Relaxed crystal structures

ZrV3O9 (Cc), relaxed in r2SCAN+U:
{"group": "Cc", "cell": {"a": 14.614, "b": 7.177, "c": 10.494, "beta": 126.59}, "sites": [["Zr", "4a", 0, 0.2435, 0], ["V", "4a", 0.129, 0.4064, 0.8186], ["V", "4a", 0.2542, 0.0427, 0.7554], ["V", "4a", 0.3637, 0.3983, 0.6741], ["O", "4a", 0.0266, 0.3528, 0.8423], ["O", "4a", 0.0914, 0.4563, 0.1613], ["O", "4a", 0.145, 0.0805, 0.1013], ["O", "4a", 0.2009, 0.1934, 0.822], ["O", "4a", 0.2461, 0.4896, 0.5034], ["O", "4a", 0.3241, 0.1718, 0.6957], ["O", "4a", 0.3489, 0.1059, 0.3998], ["O", "4a", 0.4028, 0.4698, 0.3316], ["O", "4a", 0.4698, 0.3779, 0.655]]}
